Relaxed structures from a DFT study of interstitial H in amorphous InGaZnO4

They can include metastable forms and reference structures, such as a clean host or a free molecule. Learned potentials proposed many of the starting structures, and made any amorphous part.

A periodic cell (24 Ga, 1 H, 24 In, 96 O and 24 Zn atoms, charge +1), relaxed in r2SCAN:
169
Lattice="12.8387 0 0 0 12.8387 0 0 0 12.8387" pbc="T T T"
Zn 3.81 10.614 0.019
In 12.483 12.674 0.088
O 2.443 6.051 0.164
O 6.652 3.721 0.445
O 0.111 9.545 0.402
O 9.994 9.674 0.432
In 6.576 12.327 0.401
O 9.847 6.556 0.451
O 7.189 10.038 0.504
Zn 11.301 2.837 0.586
In 8.508 8.199 0.63
In 1.573 2.381 0.85
In 0.921 7.691 0.764
Zn 9.297 11.495 0.837
Ga 5.173 2.754 0.901
O 2.897 8.532 0.955
O 4.997 6.188 1.075
O 5.377 0.994 1.243
H 1.147 10.802 1.395
O 1.306 11.769 1.445
O 12.509 1.547 1.522
Zn 8.38 3.594 1.483
O 4.854 11.174 1.546
O 11.106 11.938 1.522
Ga 3.428 5.242 1.626
Zn 11.554 9.998 1.687
Zn 10.886 5.985 1.994
O 1.897 4.044 2.128
O 10.453 4.021 2.078
O 7.912 12.197 2.079
O 12.754 6.669 2.305
O 2.563 1.218 2.422
Zn 4.193 12.766 2.363
O 4.552 3.693 2.461
In 6.377 9.985 2.511
O 7.715 8.242 2.576
Zn 6.108 6.771 2.679
O 7.605 5.244 2.801
Ga 3.2 8.206 2.784
Zn 11.613 0.405 2.917
O 7.536 2.362 2.871
O 2.863 6.365 3.057
Ga 1.634 12.557 3.108
O 4.976 8.473 3.157
Ga 8.264 0.734 3.257
O 1.742 9.119 3.438
O 11.343 9.347 3.496
O 10.095 1.385 3.632
In 0.765 5.247 3.644
O 10.123 6.668 3.624
In 2.963 2.863 3.667
Ga 10.611 3.193 3.712
In 6.284 3.841 3.693
Zn 9.393 8.434 3.68
Zn 0.032 8.17 3.778
O 3.154 11.973 4.022
O 0.198 12.795 4.137
Ga 8.757 5.659 4.197
O 12.315 3.632 4.29
O 5.393 5.761 4.324
O 6.174 10.567 4.483
O 9.326 3.972 4.825
O 2.322 4.424 4.868
Ga 3.585 5.834 4.915
Zn 2.258 10.235 4.91
O 8.219 12.709 4.866
O 4.313 1.999 4.963
O 0.105 6.732 5.044
Zn 5.093 9.009 5.138
O 9.091 9.463 5.235
O 3.462 7.579 5.434
Zn 4.151 0.092 5.458
In 11.06 10.027 5.529
Zn 9.795 0.656 5.728
Ga 7.109 11.52 5.708
O 6.645 3.772 5.763
O 8.166 6.376 5.799
O 0.608 10.376 5.988
O 10.92 12.01 5.994
O 3.714 10.058 6.221
In 12.525 3.208 6.325
Ga 8.367 3.304 6.274
In 0.077 12.418 6.264
In 6.146 6.131 6.409
O 10.709 2.278 6.517
O 5.835 12.743 6.451
O 6.168 8.251 6.588
Zn 8.092 8.654 6.612
O 0.711 1.488 6.718
In 4.718 3.149 6.656
O 4.218 5.168 6.679
Ga 12.602 6.719 6.808
O 8.359 1.57 7.027
O 2.843 12.719 7.007
O 11.597 8.768 7.137
O 0.499 4.866 7.203
In 3.11 8.148 7.343
O 7.543 10.642 7.34
Zn 9.263 6.03 7.404
Ga 6.745 0.919 7.699
O 1.046 7.727 7.719
Ga 3.375 11.128 7.685
Ga 2.069 1.271 7.93
O 3.018 2.809 7.851
O 8.71 4.207 7.862
O 11.156 6.117 7.858
Ga 0.335 9.706 7.89
O 5.928 2.481 8.19
O 8.828 7.751 8.257
Zn 6.004 9.629 8.26
O 12.637 11.508 8.258
In 2.201 4.626 8.377
In 9.974 2.212 8.474
O 2.198 9.909 8.477
O 6.249 5.913 8.597
O 2.977 6.439 8.845
Zn 10.635 8.524 8.839
O 4.597 8.413 8.882
O 4.653 11.083 8.973
O 11.899 3.125 9.071
Ga 11.775 4.982 9.177
O 7.073 0.079 9.301
In 6.983 3.94 9.331
In 8.323 11.293 9.256
O 10.079 0.25 9.386
Ga 4.739 6.625 9.39
O 1.339 0.76 9.533
O 10.144 10.396 9.59
Ga 11.425 11.806 9.557
Ga 1.123 7.522 9.652
O 12.692 8.931 9.737
O 0.565 5.728 9.752
O 7.205 9.574 10.019
O 8.678 2.673 10.075
In 8.029 7.421 10.141
Zn 3.523 9.686 10.137
Zn 5.345 12.544 10.1
O 2.157 3.608 10.384
O 3.957 1.016 10.591
In 0.199 2.2 10.651
O 5.349 3.835 10.682
O 10.732 5.142 10.697
O 7.784 5.352 10.822
O 10.079 7.97 10.788
Ga 2.417 0.045 10.917
Ga 3.837 2.869 10.931
O 2.133 8.191 11.07
O 4.587 6.421 11.18
O 12.079 11.321 11.275
In 9.375 1.171 11.374
Zn 9.216 4.15 11.367
Zn 0.771 9.915 11.352
O 2.494 11.101 11.377
Zn 10.712 9.777 11.468
O 11.448 1.252 11.673
In 1.176 5.1 11.688
Ga 6.337 9.614 11.705
O 5.581 11.462 11.668
Ga 10.889 6.631 11.773
O 4.557 9.104 11.8
O 7.088 7.697 12.005
O 8.445 12.378 12.117
O 1.367 0.914 12.159
In 6.099 5.414 12.187
O 12.652 6.663 12.188
Ga 3.602 7.535 12.292
O 0.149 3.478 12.412
O 9.43 2.845 12.779
O 3.563 3.04 12.804

A periodic cell (24 Ga, 1 H, 24 In, 96 O and 24 Zn atoms, charge +1), relaxed in HSE06:
169
Lattice="12.8387 0 0 0 12.8387 0 0 0 12.8387" pbc="T T T"
O 2.457 6.025 0.129
In 12.48 12.691 0.104
O 6.645 3.7 0.429
O 0.108 9.53 0.41
In 6.596 12.321 0.415
O 9.87 6.621 0.466
O 9.981 9.716 0.461
O 7.167 10.057 0.515
Zn 11.305 2.845 0.586
In 8.512 8.239 0.636
In 1.577 2.379 0.846
In 0.913 7.679 0.768
Ga 5.182 2.73 0.913
Zn 9.313 11.546 0.866
O 2.876 8.469 0.95
O 5.016 6.142 1.067
O 5.393 0.976 1.249
H 1.152 10.815 1.403
O 12.522 1.561 1.524
Zn 8.374 3.58 1.474
O 4.845 11.168 1.541
O 1.284 11.779 1.462
O 11.128 11.952 1.541
Ga 3.433 5.238 1.606
Zn 11.56 10.01 1.707
Zn 10.875 5.991 2.008
O 1.921 4.034 2.108
O 10.463 4.024 2.082
O 7.918 12.217 2.093
O 12.766 6.651 2.303
O 2.568 1.224 2.417
Zn 4.198 12.755 2.367
O 4.575 3.674 2.466
In 6.344 9.968 2.505
O 7.706 8.249 2.562
Zn 6.112 6.762 2.666
O 7.623 5.237 2.808
Ga 3.193 8.185 2.775
Zn 11.628 0.426 2.932
O 7.541 2.365 2.875
O 2.879 6.345 3.045
Ga 1.638 12.576 3.113
O 4.963 8.463 3.152
Ga 8.267 0.742 3.27
O 1.747 9.089 3.449
O 11.353 9.342 3.522
O 10.098 1.397 3.64
In 0.789 5.224 3.617
O 10.111 6.671 3.635
In 2.993 2.857 3.651
Ga 10.61 3.201 3.713
In 6.302 3.852 3.684
Zn 9.377 8.433 3.685
Zn 0.031 8.145 3.799
O 3.15 11.98 4.021
O 0.218 12.831 4.149
Ga 8.762 5.651 4.209
O 12.319 3.631 4.283
O 5.411 5.762 4.313
O 6.179 10.55 4.472
O 9.337 3.971 4.838
O 2.34 4.411 4.828
Ga 3.603 5.818 4.901
Zn 2.251 10.235 4.904
O 8.215 12.714 4.874
O 4.286 1.988 4.984
O 0.125 6.676 5.037
Zn 5.088 8.995 5.142
O 9.078 9.456 5.238
O 3.461 7.55 5.445
Zn 4.141 0.089 5.482
In 11.025 10.046 5.532
Zn 9.795 0.671 5.734
O 6.646 3.749 5.739
Ga 7.105 11.512 5.693
O 8.164 6.353 5.811
O 0.621 10.403 5.997
O 10.929 12.027 5.956
O 3.704 10.034 6.221
In 12.546 3.162 6.288
Ga 8.358 3.316 6.279
In 0.069 12.416 6.264
In 6.144 6.123 6.4
O 5.852 12.743 6.442
O 10.733 2.281 6.544
O 4.245 5.143 6.64
O 6.176 8.23 6.582
Zn 8.094 8.638 6.623
O 0.729 1.466 6.723
In 4.723 3.139 6.651
Ga 12.718 6.53 6.8
O 8.374 1.584 7.025
O 2.865 12.706 7.044
O 0.582 4.77 7.18
O 11.541 8.924 7.195
In 3.065 8.12 7.334
O 7.53 10.627 7.325
Zn 9.295 6.03 7.401
Ga 6.76 0.923 7.683
O 1.002 7.694 7.712
Ga 3.352 11.092 7.684
O 11.207 6.047 7.799
Ga 2.08 1.261 7.938
O 3.043 2.788 7.869
O 8.71 4.21 7.863
Ga 0.298 9.741 7.888
O 5.951 2.487 8.167
Zn 5.976 9.602 8.244
O 8.842 7.733 8.284
O 12.632 11.55 8.275
In 2.218 4.578 8.428
In 9.973 2.239 8.478
O 2.168 9.875 8.456
O 6.223 5.88 8.57
O 2.978 6.398 8.814
O 4.561 8.387 8.848
Zn 10.614 8.598 8.862
O 4.629 11.054 8.971
O 11.872 3.146 9.133
Ga 11.744 4.991 9.214
In 8.278 11.267 9.229
O 7.063 0.06 9.276
In 6.973 3.949 9.319
O 10.108 0.315 9.408
Ga 4.729 6.61 9.366
O 1.331 0.793 9.543
Ga 1.078 7.532 9.643
O 10.107 10.462 9.626
Ga 11.414 11.843 9.568
O 0.551 5.725 9.747
O 12.688 8.951 9.749
O 7.182 9.57 10.004
O 8.666 2.692 10.072
Zn 3.506 9.656 10.12
Zn 5.333 12.522 10.086
In 8.052 7.434 10.167
O 2.164 3.607 10.403
O 3.948 1.006 10.588
In 0.177 2.195 10.668
O 5.334 3.831 10.665
O 10.681 5.217 10.693
O 7.744 5.375 10.822
O 10.083 8.022 10.81
Ga 2.398 0.058 10.913
Ga 3.838 2.851 10.941
O 2.136 8.181 11.031
O 4.615 6.453 11.164
O 12.073 11.348 11.286
In 9.378 1.202 11.37
Zn 9.192 4.176 11.353
Zn 0.763 9.928 11.361
O 2.488 11.117 11.359
Zn 10.694 9.832 11.497
O 11.442 1.267 11.711
In 1.171 5.1 11.679
Ga 6.338 9.603 11.708
O 5.597 11.47 11.674
Ga 10.895 6.682 11.787
O 4.549 9.111 11.795
O 7.122 7.749 12.004
O 1.359 0.916 12.165
In 6.059 5.367 12.167
O 12.662 6.668 12.176
O 8.451 12.444 12.161
Ga 3.579 7.54 12.259
O 0.16 3.482 12.405
O 9.436 2.879 12.764
O 3.579 3.007 12.808
Zn 3.869 10.686 12.785

A periodic cell (24 Ga, 24 In, 96 O and 24 Zn atoms), relaxed in r2SCAN:
168
Lattice="12.8387 0 0 0 12.8387 0 0 0 12.8387" pbc="T T T"
O 2.441 6.09 0.142
O 12.627 9.38 0.146
In 12.673 12.607 0.165
In 6.577 12.226 0.348
O 6.686 3.764 0.417
O 9.813 6.546 0.454
O 7.107 10.005 0.538
Zn 3.091 10.565 0.477
Zn 11.372 2.788 0.596
O 9.929 9.705 0.558
In 0.813 7.676 0.7
In 8.491 8.201 0.685
In 1.629 2.381 0.831
Ga 5.231 2.763 0.873
Zn 9.405 11.561 0.873
O 2.75 8.567 0.989
O 5.447 0.984 1.113
O 4.984 6.18 1.102
O 1.528 11.653 1.297
O 4.788 11.183 1.407
Zn 8.397 3.616 1.487
O 12.615 1.542 1.578
Ga 3.425 5.232 1.597
O 11.218 11.932 1.561
Zn 11.608 9.992 1.73
Zn 10.882 5.983 1.982
O 7.975 12.299 1.961
O 1.928 4.039 2.098
O 10.502 4.017 2.065
O 12.737 6.677 2.304
Zn 4.241 12.802 2.263
O 2.653 1.209 2.379
O 4.589 3.66 2.445
In 6.219 9.932 2.479
O 7.618 8.213 2.604
Zn 6.082 6.746 2.7
O 7.597 5.229 2.804
Ga 3.093 8.156 2.835
O 7.55 2.365 2.859
Ga 1.713 12.446 2.935
Zn 11.694 0.406 2.979
O 2.836 6.32 3.056
Ga 8.291 0.742 3.239
O 4.87 8.444 3.171
O 1.675 9.077 3.505
O 11.308 9.347 3.53
O 10.126 1.385 3.615
In 2.999 2.823 3.646
In 0.793 5.22 3.592
O 10.083 6.707 3.583
Ga 10.641 3.19 3.699
In 6.293 3.816 3.703
Zn 9.31 8.45 3.707
Zn 12.799 8.141 3.822
O 3.209 11.912 3.958
O 0.356 12.75 4.07
Ga 8.756 5.664 4.187
O 12.34 3.625 4.284
O 5.375 5.723 4.347
O 6.097 10.58 4.43
O 9.339 3.976 4.78
O 2.337 4.367 4.836
O 8.208 12.673 4.826
O 4.375 1.955 4.916
Zn 2.244 10.27 4.893
Ga 3.576 5.777 4.951
O 0.103 6.654 5.019
Zn 5.079 8.986 5.151
O 8.998 9.498 5.237
Zn 4.176 0.029 5.392
O 3.411 7.51 5.471
In 10.964 10.078 5.539
Zn 9.771 0.676 5.729
Ga 7.093 11.463 5.682
O 6.684 3.763 5.769
O 8.182 6.339 5.803
O 10.989 12.1 5.762
O 0.61 10.363 5.995
O 3.694 10.037 6.228
In 0.133 12.407 6.195
In 12.534 3.223 6.326
Ga 8.431 3.325 6.266
In 6.159 6.085 6.417
O 5.846 12.755 6.419
O 10.689 2.37 6.506
In 4.797 3.038 6.639
O 6.133 8.174 6.552
O 0.683 1.489 6.715
O 4.211 5.055 6.713
Zn 8.039 8.716 6.701
Ga 12.767 6.496 6.79
O 2.779 12.684 6.921
O 8.406 1.571 6.99
O 0.715 4.79 7.151
O 11.441 8.978 7.231
O 7.423 10.594 7.305
Zn 9.328 6.062 7.381
In 3.07 8.187 7.351
Ga 6.828 0.86 7.668
O 11.238 5.926 7.702
O 0.974 7.739 7.682
Ga 3.307 11.124 7.675
O 3.108 2.711 7.848
Ga 2.062 1.248 7.888
O 8.719 4.227 7.864
Ga 0.252 9.744 7.868
O 6.002 2.431 8.194
O 12.547 11.547 8.229
In 2.419 4.604 8.31
O 8.862 7.736 8.28
Zn 5.995 9.725 8.29
In 9.987 2.282 8.48
O 2.136 9.913 8.482
O 6.231 5.933 8.602
O 2.992 6.491 8.82
O 4.578 8.515 8.896
Zn 10.511 8.751 8.919
O 4.559 11.183 8.991
O 11.929 3.148 9.101
Ga 11.767 4.993 9.21
O 7.125 0.089 9.285
In 6.99 3.945 9.324
Ga 4.753 6.723 9.383
O 10.275 0.459 9.483
O 1.372 0.765 9.514
Ga 1.063 7.55 9.616
Ga 11.388 11.84 9.589
O 0.549 5.759 9.722
O 12.643 8.959 9.723
O 10.034 10.524 9.821
Zn 5.348 12.648 10.027
O 8.678 2.698 10.098
O 7.138 9.38 10.069
In 8.11 11.311 10.08
In 8.046 7.393 10.174
Zn 3.542 9.8 10.195
O 2.237 3.659 10.326
O 3.993 1.03 10.647
O 10.626 5.211 10.626
In 0.185 2.157 10.659
O 5.352 3.887 10.664
O 7.763 5.364 10.821
Ga 2.442 0.05 10.894
Ga 3.865 2.895 10.93
O 10.055 8.035 10.863
O 2.057 8.189 11.066
O 4.593 6.529 11.178
Zn 0.76 9.962 11.243
O 12.151 11.403 11.274
In 9.495 1.229 11.395
Zn 9.182 4.169 11.396
O 2.446 11.115 11.358
O 6.114 11.429 11.352
In 1.23 5.096 11.625
Zn 10.89 9.748 11.66
Ga 10.853 6.64 11.772
Ga 6.229 9.477 11.775
O 11.525 1.28 11.865
O 4.426 9.235 11.918
O 8.601 12.329 12.021
O 1.432 0.958 12.126
O 7.053 7.635 12.095
In 6.082 5.469 12.194
O 12.6 6.518 12.206
Ga 3.521 7.606 12.257
O 0.217 3.479 12.379
O 9.459 2.871 12.796
O 3.608 3.093 12.798

A periodic cell (24 Ga, 24 In, 96 O and 24 Zn atoms), relaxed in HSE06:
168
Lattice="12.8387 0 0 0 12.8387 0 0 0 12.8387" pbc="T T T"
O 2.451 6.089 0.115
O 12.63 9.363 0.155
In 12.675 12.616 0.172
O 6.677 3.76 0.414
In 6.571 12.226 0.375
O 9.839 6.589 0.46
Zn 3.075 10.568 0.485
Zn 11.379 2.799 0.596
O 9.919 9.724 0.562
O 7.094 10.018 0.555
In 0.812 7.664 0.701
In 8.497 8.219 0.69
In 1.631 2.384 0.828
Ga 5.231 2.755 0.874
Zn 9.411 11.586 0.87
O 2.74 8.555 0.976
O 5.445 0.979 1.124
O 4.994 6.15 1.088
O 1.521 11.672 1.31
O 4.778 11.18 1.415
Zn 8.391 3.598 1.476
O 12.624 1.55 1.573
Ga 3.423 5.238 1.583
O 11.228 11.936 1.556
Zn 11.602 9.997 1.736
O 7.987 12.331 1.949
Zn 10.874 5.98 1.992
O 1.94 4.041 2.082
O 10.508 4.01 2.075
O 12.748 6.665 2.302
Zn 4.232 12.799 2.272
O 2.644 1.224 2.383
O 4.601 3.648 2.446
In 6.196 9.911 2.473
O 7.617 8.211 2.588
Zn 6.083 6.73 2.691
O 7.605 5.22 2.82
Ga 3.091 8.149 2.822
O 7.552 2.365 2.862
Ga 1.704 12.471 2.944
Zn 11.695 0.413 2.971
O 2.838 6.319 3.039
Ga 8.294 0.747 3.245
O 4.864 8.433 3.16
O 1.688 9.07 3.51
O 11.324 9.337 3.542
O 10.129 1.385 3.62
In 3.013 2.835 3.632
In 0.797 5.214 3.584
O 10.075 6.687 3.595
Ga 10.641 3.187 3.707
In 6.297 3.817 3.691
Zn 9.299 8.425 3.711
Zn 12.816 8.129 3.833
O 3.196 11.934 3.962
O 0.346 12.757 4.076
Ga 8.761 5.637 4.204
O 12.341 3.625 4.285
O 5.371 5.711 4.336
O 6.099 10.567 4.41
O 9.345 3.953 4.799
O 2.334 4.37 4.806
O 8.202 12.67 4.821
O 4.341 1.964 4.931
Ga 3.578 5.773 4.942
Zn 2.244 10.277 4.894
O 0.109 6.629 5.021
Zn 5.078 8.976 5.151
O 9.01 9.456 5.246
Zn 4.152 0.05 5.416
O 3.402 7.496 5.475
In 10.946 10.07 5.534
Zn 9.77 0.668 5.729
O 6.671 3.741 5.746
Ga 7.066 11.47 5.665
O 8.177 6.291 5.817
O 10.979 12.08 5.766
O 0.628 10.393 6.013
O 3.693 10.025 6.232
In 0.105 12.409 6.199
In 12.557 3.192 6.305
Ga 8.402 3.329 6.273
In 6.149 6.065 6.401
O 5.855 12.773 6.406
O 10.73 2.338 6.53
O 6.132 8.132 6.523
In 4.793 3.034 6.639
O 0.706 1.469 6.706
O 4.206 5.035 6.683
Zn 8.013 8.711 6.702
Ga 12.787 6.46 6.79
O 8.417 1.576 6.987
O 2.815 12.684 6.966
O 0.712 4.751 7.163
O 11.441 9.025 7.238
In 3.065 8.172 7.347
O 7.385 10.576 7.266
Zn 9.329 6.062 7.398
Ga 6.839 0.86 7.662
O 11.249 5.924 7.703
O 0.971 7.724 7.677
Ga 3.306 11.102 7.68
O 3.11 2.71 7.85
Ga 2.068 1.245 7.899
O 8.719 4.215 7.865
Ga 0.248 9.768 7.87
O 6.02 2.438 8.172
O 12.545 11.567 8.244
In 2.425 4.594 8.306
O 8.853 7.734 8.304
Zn 5.989 9.748 8.318
In 9.993 2.292 8.476
O 2.132 9.895 8.475
O 6.195 5.878 8.566
O 3.005 6.471 8.793
O 4.581 8.499 8.872
Zn 10.495 8.786 8.911
O 4.546 11.165 9.006
O 11.909 3.16 9.148
Ga 11.769 5.002 9.216
O 7.112 0.059 9.264
In 6.983 3.949 9.317
Ga 4.757 6.711 9.361
O 10.298 0.491 9.501
O 1.368 0.794 9.528
Ga 1.049 7.562 9.602
Ga 11.381 11.852 9.6
O 0.548 5.772 9.725
O 12.649 8.974 9.719
O 10.017 10.554 9.828
Zn 5.341 12.633 10.035
O 8.678 2.705 10.088
O 7.146 9.405 10.087
In 8.105 11.335 10.133
In 8.074 7.426 10.209
Zn 3.526 9.778 10.195
O 2.266 3.687 10.322
O 3.984 1.027 10.643
O 10.621 5.251 10.621
In 0.163 2.15 10.671
O 5.368 3.866 10.673
O 7.745 5.391 10.806
Ga 2.431 0.058 10.901
Ga 3.868 2.892 10.931
O 10.072 8.056 10.871
O 2.074 8.191 11.031
O 4.617 6.54 11.162
Zn 0.752 9.967 11.245
O 12.143 11.412 11.287
In 9.503 1.258 11.394
Zn 9.179 4.191 11.361
O 2.436 11.124 11.361
O 6.129 11.446 11.378
In 1.238 5.096 11.61
Zn 10.89 9.765 11.671
Ga 10.871 6.662 11.777
Ga 6.229 9.485 11.788
O 11.522 1.283 11.883
O 4.431 9.229 11.912
O 8.605 12.37 12.023
O 1.424 0.961 12.132
O 7.077 7.661 12.102
In 6.072 5.449 12.176
O 12.617 6.517 12.201
Ga 3.517 7.605 12.229
O 0.237 3.48 12.365
O 9.47 2.904 12.774
O 3.613 3.073 12.796

A periodic cell (24 Ga, 1 H, 24 In, 96 O and 24 Zn atoms, charge +1), relaxed in r2SCAN:
169
Lattice="12.8387 0 0 0 12.8387 0 0 0 12.8387" pbc="T T T"
O 9.464 2.929 0.02
O 2.424 6.128 0.121
O 12.615 9.386 0.157
In 12.667 12.655 0.182
In 6.567 12.283 0.342
O 6.695 3.846 0.366
Zn 3.072 10.628 0.442
O 9.78 6.596 0.482
O 7.071 10.033 0.501
Zn 11.384 2.853 0.628
O 9.916 9.743 0.6
In 0.789 7.669 0.705
In 8.454 8.259 0.655
In 1.614 2.429 0.816
Ga 5.22 2.86 0.8
Zn 9.407 11.598 0.921
O 2.723 8.615 0.974
O 5.471 1.084 1.073
O 4.958 6.367 1.062
O 1.519 11.681 1.272
O 4.775 11.275 1.36
Zn 8.364 3.685 1.516
O 12.614 1.59 1.596
Ga 3.423 5.319 1.588
O 11.225 11.965 1.598
Zn 11.623 10.033 1.734
Zn 10.847 6.039 2.019
O 7.951 12.311 1.98
O 1.881 4.099 2.075
O 10.526 4.083 2.092
Zn 4.271 0.088 2.237
O 4.565 3.865 2.281
O 12.71 6.705 2.332
O 2.645 1.256 2.369
In 6.112 9.946 2.398
O 7.601 8.303 2.612
Zn 6.066 6.736 2.706
O 7.536 5.234 2.841
Ga 3.059 8.19 2.805
O 7.587 2.414 2.86
Ga 1.756 12.469 2.912
Zn 11.735 0.448 3.018
O 2.846 6.365 3.076
Ga 8.318 0.793 3.204
O 4.827 8.494 3.213
O 1.634 9.07 3.515
O 11.243 9.345 3.54
O 10.146 1.419 3.633
In 3.045 2.919 3.557
In 0.762 5.209 3.61
O 10.024 6.753 3.633
Zn 9.33 8.527 3.601
Ga 10.629 3.238 3.715
In 6.212 3.753 3.755
Zn 12.774 8.123 3.841
O 3.271 11.853 3.839
O 0.4 12.699 4.069
Ga 8.71 5.669 4.206
O 12.296 3.662 4.375
O 5.396 5.771 4.383
O 6.086 10.688 4.387
O 4.758 2.288 4.464
O 9.328 4.016 4.802
O 2.332 4.387 4.814
O 8.224 12.667 4.776
Zn 2.168 10.301 4.871
Ga 3.599 5.748 4.98
O 0.13 6.656 5.054
Zn 5.037 8.889 5.178
O 8.912 9.6 5.248
Zn 4.67 12.016 5.201
Ga 7.653 11.015 5.31
In 11.075 10.101 5.532
O 3.493 7.49 5.585
Zn 9.779 0.682 5.732
O 11.011 12.12 5.725
O 6.744 3.758 5.851
O 8.176 6.386 5.852
O 0.51 10.298 5.958
O 3.767 10.234 6.087
In 0.182 12.425 6.214
Ga 8.475 3.218 6.28
In 12.379 3.301 6.443
O 5.378 0.409 6.493
O 10.505 2.433 6.546
In 4.948 2.584 6.496
In 6.136 5.968 6.456
O 4.279 4.841 6.649
O 6.223 8.275 6.586
Zn 8.16 8.323 6.562
O 0.507 1.562 6.801
Ga 12.835 6.397 6.818
O 2.345 12.553 6.905
O 8.313 1.421 6.997
O 7.236 11.123 7.116
O 0.819 4.739 7.171
O 11.344 8.992 7.241
Ga 6.954 0.172 7.418
Zn 9.364 5.937 7.427
In 2.987 8.142 7.424
O 11.268 5.716 7.608
Ga 3.225 11.166 7.624
O 0.892 7.727 7.739
O 3.234 2.515 7.752
Ga 1.967 1.241 7.856
O 8.68 4.162 7.899
Ga 0.188 9.736 7.866
In 2.649 4.481 8.113
Zn 6.027 9.737 8.161
O 12.48 11.529 8.227
O 6.042 2.478 8.308
O 8.929 7.67 8.267
O 2.108 9.879 8.389
In 9.857 2.213 8.543
O 6.264 6.015 8.613
O 3.034 6.396 8.742
O 4.557 8.534 8.859
O 4.532 11.193 8.887
H 5.396 2.172 8.957
Zn 10.484 8.795 8.968
O 11.832 3.12 9.111
O 7.084 0.071 9.246
Ga 11.72 4.96 9.251
In 7.021 4.033 9.368
Ga 4.734 6.745 9.372
O 1.322 0.796 9.519
O 10.195 0.425 9.561
Ga 11.367 11.842 9.621
O 0.45 5.8 9.741
Ga 0.919 7.575 9.675
O 12.57 9.019 9.741
O 10 10.539 9.874
O 7.115 9.443 9.956
Zn 5.311 12.617 9.977
In 8.021 7.439 10.139
Zn 3.53 9.813 10.144
O 8.637 2.719 10.187
O 2.238 3.689 10.215
In 8.114 11.391 10.176
O 3.991 1.066 10.566
In 0.157 2.177 10.648
O 5.324 3.912 10.639
O 10.553 5.258 10.623
O 7.753 5.429 10.849
Ga 2.426 0.098 10.868
Ga 3.818 2.936 10.906
O 10.016 8.066 10.897
O 2.034 8.219 11.023
O 4.563 6.566 11.161
Zn 0.756 10.007 11.269
O 2.447 11.15 11.3
O 12.14 11.429 11.304
O 6.107 11.463 11.339
In 9.491 1.283 11.483
Zn 9.147 4.21 11.458
In 1.256 5.117 11.564
Ga 6.201 9.522 11.713
Zn 10.884 9.766 11.697
Ga 10.825 6.662 11.793
O 11.518 1.317 11.895
O 4.399 9.28 11.887
O 7.03 7.717 12.036
O 1.433 0.986 12.125
O 8.576 12.386 12.086
In 6.062 5.559 12.196
O 12.579 6.524 12.208
O 0.222 3.517 12.339
Ga 3.515 7.647 12.261
O 3.566 3.102 12.747
